Relaxed crystal structures

Ti2O3 (Ibca), relaxed in r2SCAN+U:
{"group": "Ibca", "cell": {"a": 9.493, "b": 9.629, "c": 9.671}, "sites": [["Ti", "8b", 0.25, 0.25, 0.25], ["Ti", "8c", 0.036, 0, 0.25], ["Ti", "8d", 0.25, 0.0308, 0], ["Ti", "8e", 0, 0.25, 0.4687], ["O", "16f", 0.1042, 0.1512, 0.1216], ["O", "16f", 0.1198, 0.1122, 0.8455], ["O", "16f", 0.1572, 0.1202, 0.3929]]}

Ti2O3 (Cc), relaxed in r2SCAN+U:
{"group": "Cc", "cell": {"a": 8.974, "b": 5.143, "c": 5.482, "beta": 121.03}, "sites": [["Ti", "4a", 0.353, 0.2424, 0.059], ["Ti", "4a", 0.1487, 0.2457, 0.4558], ["O", "4a", 0.2519, 0.5543, 0.7739], ["O", "4a", 0.4014, 0.0903, 0.7529], ["O", "4a", 0.0971, 0.1003, 0.7496]]}

Ti2O3 (P21/c), relaxed in r2SCAN+U:
{"group": "P2_1/c", "cell": {"a": 7.467, "b": 5.191, "c": 5.604, "beta": 95.26}, "sites": [["Ti", "4e", 0.3469, 0.5003, 0.2937], ["Ti", "4e", 0.1497, 0.9954, 0.2049], ["O", "4e", 0.0906, 0.3493, 0.3481], ["O", "4e", 0.3958, 0.354, 0.6414], ["O", "4e", 0.2571, 0.6874, 0.0091]]}

Ti2O3 (P-1), relaxed in r2SCAN+U:
{"group": "P-1", "cell": {"a": 5.541, "b": 7.61, "c": 8.929, "alpha": 113.37, "beta": 105.13, "gamma": 95.82}, "sites": [["Ti", "2i", 0.0359, 0.4785, 0.165], ["Ti", "2i", 0.0452, 0.987, 0.1706], ["Ti", "2i", 0.293, 0.8483, 0.495], ["Ti", "2i", 0.3017, 0.3554, 0.4998], ["Ti", "2i", 0.3643, 0.311, 0.8349], ["Ti", "2i", 0.3636, 0.8148, 0.8367], ["O", "2i", 0.0467, 0.2923, 0.278], ["O", "2i", 0.0592, 0.3172, 0.9401], ["O", "2i", 0.0777, 0.3212, 0.6448], ["O", "2i", 0.2615, 0.0189, 0.0401], ["O", "2i", 0.2629, 0.0116, 0.7374], ["O", "2i", 0.2961, 0.0426, 0.4051], ["O", "2i", 0.3819, 0.6276, 0.9407], ["O", "2i", 0.3896, 0.6574, 0.5977], ["O", "2i", 0.405, 0.6456, 0.2996]]}
